Relaxed crystal structures

Sc4Ir2In5 (P2/m), relaxed in r2SCAN:
{"group": "P2/m", "cell": {"a": 7.6, "b": 3.247, "c": 9.453, "beta": 94.31}, "sites": [["Sc", "2m", 0.2943, 0, 0.5613], ["Sc", "2m", 0.317, 0, 0.147], ["Ir", "2n", 0.4184, 0.5, 0.3571], ["In", "1b", 0, 0.5, 0], ["In", "2n", 0.0402, 0.5, 0.3311], ["In", "2n", 0.3359, 0.5, 0.8553]]}

Sc6MgIr5 (Immm), relaxed in r2SCAN:
{"group": "Immm", "cell": {"a": 4.598, "b": 6.448, "c": 13.854}, "sites": [["Sc", "4g", 0, 0.2609, 0], ["Sc", "8l", 0, 0.2447, 0.3288], ["Mg", "2b", 0, 0.5, 0.5], ["Ir", "2c", 0.5, 0.5, 0], ["Ir", "4i", 0, 0, 0.1624], ["Ir", "4j", 0.5, 0, 0.333]]}

Sc4Ir2Pt (R-3m), relaxed in r2SCAN:
{"group": "R-3m", "cell": {"a": 4.537, "c": 22.129}, "sites": [["Sc", "6c", 0, 0, 0.1282], ["Sc", "6c", 0, 0, 0.3794], ["Ir", "6c", 0, 0, 0.2513], ["Pt", "3a", 0, 0, 0]]}

Sc4Ir2Pt (Fd-3m), relaxed in r2SCAN:
{"group": "Fd-3m", "origin": 2, "cell": {"a": 12.922}, "sites": [["Sc", "16c", 0, 0, 0], ["Sc", "48f", 0.4078, 0.125, 0.125], ["Ir", "32e", 0.2065, 0.2065, 0.2065], ["Pt", "16d", 0.5, 0.5, 0.5]]}

Sc2MgIr3 (Cmmm), relaxed in r2SCAN:
{"group": "Cmmm", "cell": {"a": 4.465, "b": 13.369, "c": 3.199}, "sites": [["Sc", "4i", 0, 0.3365, 0], ["Mg", "2a", 0, 0, 0], ["Ir", "2c", 0.5, 0, 0.5], ["Ir", "4j", 0, 0.1669, 0.5]]}

Sc2MgIr3 (P-3m1), relaxed in r2SCAN:
{"group": "P-3m1", "cell": {"a": 4.489, "c": 5.472}, "sites": [["Mg", "1a", 0, 0, 0], ["Sc", "2d", "1/3", "2/3", 0.3243], ["Ir", "1b", 0, 0, 0.5], ["Ir", "2d", "1/3", "2/3", 0.8296]]}

Sc4Ir2In5 (Pbam), relaxed in r2SCAN:
{"group": "Pbam", "cell": {"a": 18.03, "b": 7.656, "c": 3.314}, "sites": [["In", "2a", 0, 0, 0], ["Sc", "4g", 0.2211, 0.2786, 0], ["Sc", "4g", 0.4186, 0.1459, 0], ["Ir", "4h", 0.3094, 0.0686, 0.5], ["In", "4h", 0.5707, 0.1878, 0.5], ["In", "4h", 0.844, 0.0493, 0.5]]}
